Relaxed point defects in Al5FeZr3 (P-3m1)

Each is one defect in a periodic cell, named by the atoms that it adds and removes. Nearby atoms may have rearranged, and its site needn't be the most stable one. Unless it was free, the lattice is the bulk crystal's, which may come from another functional.

One Zr vacancy (Al40Fe8Zr23, net moment 0.2 μB), relaxed in r2SCAN:
71
Lattice="0 -9.1509 0 -10.5578 0 0 26.3945 -9.1509 -12.8104" pbc="T T T"
Al 21.115 -18.288 -12.809
Zr 21.114 -15.249 -12.294
Zr 18.444 -10.681 -12.293
Zr 23.789 -10.682 -12.294
Al 13.14 -15.27 -10.588
Al 18.532 -15.27 -10.584
Al 11.848 -12.944 -10.588
Al 14.5 -12.922 -10.582
Al 17.175 -12.919 -10.579
Al 19.825 -12.946 -10.59
Al 15.837 -10.716 -10.58
Al 21.116 -10.689 -10.605
Al 11.89 -8.381 -10.6
Al 14.476 -8.439 -10.586
Al 17.195 -8.435 -10.582
Al 19.782 -8.385 -10.6
Zr 15.833 -15.263 -9.19
Zr 10.559 -15.245 -9.046
Zr 13.19 -10.684 -9.041
Zr 18.485 -10.685 -9.042
Fe 10.554 -12.195 -8.493
Fe 15.833 -12.214 -8.505
Fe 7.933 -7.635 -8.505
Fe 13.186 -7.635 -8.506
Zr 7.906 -13.736 -8.049
Zr 13.215 -13.736 -8.049
Zr 10.559 -9.148 -8.018
Zr 15.834 -9.138 -8.041
Al 5.278 -13.736 -6.433
Al 3.96 -11.441 -6.408
Al 6.598 -11.443 -6.41
Al 9.236 -11.442 -6.395
Al 11.877 -11.441 -6.392
Al 2.644 -9.154 -6.397
Al 7.913 -9.154 -6.399
Al 3.964 -6.868 -6.426
Al 6.592 -6.868 -6.426
Al 9.234 -6.864 -6.405
Al 11.881 -6.864 -6.403
Al 10.558 -4.577 -6.407
Zr -0.004 -9.169 -4.789
Zr 5.277 -9.145 -4.778
Zr 2.652 -4.582 -4.801
Zr 7.906 -4.582 -4.802
Fe 2.657 -10.679 -4.302
Fe 7.907 -10.676 -4.304
Fe -0.006 -6.101 -4.328
Fe 5.274 -6.097 -4.318
Zr 5.279 -3.045 -3.766
Zr -2.625 -7.62 -3.731
Zr 2.626 -7.62 -3.73
Zr -0.003 -3.081 -3.732
Al 0 -7.633 -2.263
Al -1.319 -5.346 -2.262
Al 1.319 -5.349 -2.267
Al -3.936 -9.915 -2.203
Al -1.334 -9.938 -2.215
Al 1.33 -9.942 -2.218
Al 3.933 -9.911 -2.2
Al -5.279 -7.601 -2.204
Al -3.98 -5.349 -2.217
Al 3.98 -5.345 -2.216
Al -2.646 -3.032 -2.213
Al 2.645 -3.033 -2.215
Zr -8.036 -7.568 -0.475
Zr -2.519 -7.567 -0.475
Zr -0.001 -3.209 -0.468
Zr -5.28 -3.024 -0.515
Al -7.864 -4.55 0
Al -2.693 -4.55 0
Al 0 -0.093 -0.001

One Fe vacancy (Al40Fe7Zr24, net moment 9.4 μB), relaxed in r2SCAN:
71
Lattice="0 -9.1509 0 -10.5578 0 0 26.3945 -9.1509 -12.8104" pbc="T T T"
Al 15.837 -9.147 -12.803
Zr 15.833 -15.255 -12.295
Zr 21.116 -15.249 -12.305
Zr 18.479 -10.681 -12.295
Zr 23.755 -10.675 -12.292
Al 13.197 -15.271 -10.591
Al 18.474 -15.272 -10.597
Al 11.861 -12.958 -10.589
Al 14.535 -12.959 -10.598
Al 17.137 -12.953 -10.594
Al 19.812 -12.959 -10.589
Al 15.836 -10.699 -10.591
Al 21.116 -10.699 -10.594
Al 11.895 -8.377 -10.591
Al 14.499 -8.38 -10.586
Al 17.172 -8.375 -10.589
Al 19.776 -8.379 -10.603
Zr 10.554 -15.253 -9.053
Zr 13.201 -10.685 -9.051
Zr 18.47 -10.677 -9.053
Zr 15.835 -15.251 -9.04
Fe 10.561 -12.21 -8.488
Fe 15.825 -12.192 -8.503
Fe 7.937 -7.632 -8.509
Fe 13.206 -7.624 -8.488
Zr 7.898 -13.742 -7.988
Zr 13.221 -13.726 -7.993
Zr 10.547 -9.152 -8.027
Zr 15.836 -9.149 -7.988
Al 3.961 -11.447 -6.392
Al 6.598 -11.441 -6.406
Al 9.243 -11.423 -6.411
Al 11.873 -11.429 -6.404
Al 2.635 -9.148 -6.398
Al 7.923 -9.149 -6.41
Al 3.957 -6.863 -6.378
Al 6.606 -6.869 -6.401
Al 9.24 -6.876 -6.4
Al 11.873 -6.875 -6.405
Al 5.283 -4.571 -6.395
Al 10.557 -4.576 -6.402
Zr -0.01 -9.156 -4.782
Zr 5.287 -9.194 -4.807
Zr 2.602 -4.566 -4.799
Zr 7.965 -4.537 -4.8
Fe 2.622 -10.672 -4.319
Fe 7.935 -10.672 -4.308
Fe 0.004 -6.095 -4.319
Zr -2.602 -7.652 -3.757
Zr 2.596 -7.641 -3.75
Zr 0 -3.045 -3.748
Zr 5.288 -3.004 -3.75
Al -3.974 -5.347 -2.251
Al -3.941 -9.925 -2.211
Al -1.338 -9.92 -2.199
Al 1.338 -9.92 -2.209
Al 3.942 -9.921 -2.227
Al -5.279 -7.606 -2.249
Al -0.001 -7.603 -2.213
Al -1.303 -5.345 -2.22
Al 1.3 -5.344 -2.217
Al 3.973 -5.346 -2.241
Al -2.638 -3.028 -2.204
Al 2.639 -3.03 -2.222
Zr -7.917 -7.626 -0.53
Zr -2.643 -7.624 -0.531
Zr -5.279 -3.049 -0.529
Zr -0.002 -3.048 -0.511
Al -5.281 -9.141 -0.011
Al -7.91 -4.581 -0.008
Al -2.649 -4.583 -0.006

One Al vacancy (Al39Fe8Zr24, net moment 7 μB), relaxed in r2SCAN:
71
Lattice="0 -9.1509 0 -10.5578 0 0 26.3945 -9.1509 -12.8104" pbc="T T T"
Zr 21.113 -15.251 -12.301
Zr 15.834 -15.223 -12.289
Zr 18.509 -10.697 -12.288
Zr 23.728 -10.689 -12.29
Al 15.839 -10.676 -10.682
Al 14.514 -8.39 -10.69
Al 17.161 -8.387 -10.672
Al 13.196 -15.275 -10.59
Al 18.476 -15.275 -10.596
Al 11.86 -12.959 -10.587
Al 14.536 -12.951 -10.6
Al 19.814 -12.959 -10.588
Al 17.138 -12.946 -10.599
Al 21.116 -10.696 -10.589
Al 11.896 -8.376 -10.587
Al 19.776 -8.379 -10.593
Zr 10.551 -15.254 -9.056
Zr 15.844 -15.259 -9.072
Zr 13.212 -10.676 -9.07
Zr 18.46 -10.669 -9.068
Fe 10.554 -12.206 -8.49
Fe 15.833 -12.18 -8.514
Fe 13.234 -7.65 -8.51
Fe 7.903 -7.636 -8.51
Zr 15.834 -9.149 -8.05
Zr 7.913 -13.726 -8.021
Zr 13.208 -13.713 -8.028
Zr 10.552 -9.152 -8.022
Al 5.274 -13.723 -6.413
Al 3.956 -11.438 -6.393
Al 6.596 -11.431 -6.399
Al 9.242 -11.431 -6.405
Al 11.877 -11.437 -6.403
Al 7.919 -9.15 -6.405
Al 13.197 -9.15 -6.406
Al 3.959 -6.859 -6.412
Al 6.598 -6.864 -6.406
Al 9.241 -6.873 -6.41
Al 11.88 -6.868 -6.416
Al 10.563 -4.579 -6.394
Zr -0.001 -9.151 -4.752
Zr 5.279 -9.148 -4.791
Zr 2.644 -4.585 -4.787
Zr 7.919 -4.572 -4.794
Fe 7.941 -10.662 -4.298
Fe 2.613 -10.65 -4.303
Fe -0.004 -6.132 -4.303
Fe 5.272 -6.104 -4.312
Zr 5.286 -3.055 -3.754
Zr -2.635 -7.632 -3.74
Zr 2.637 -7.628 -3.743
Zr -0.008 -3.033 -3.738
Al -3.941 -9.93 -2.219
Al 3.939 -9.924 -2.22
Al -5.28 -7.605 -2.212
Al -3.978 -5.348 -2.22
Al -1.3 -5.348 -2.22
Al 1.301 -5.35 -2.222
Al 3.978 -5.341 -2.218
Al -2.638 -3.027 -2.216
Al 2.638 -3.027 -2.224
Al -1.324 -9.912 -2.133
Al 1.321 -9.915 -2.119
Al -0.001 -7.623 -2.123
Zr -7.895 -7.614 -0.522
Zr -2.665 -7.608 -0.525
Zr -5.278 -3.051 -0.51
Zr 0.001 -3.082 -0.52
Al -7.911 -4.576 -0.002
Al -2.646 -4.576 0
Al -5.28 0.001 0.001
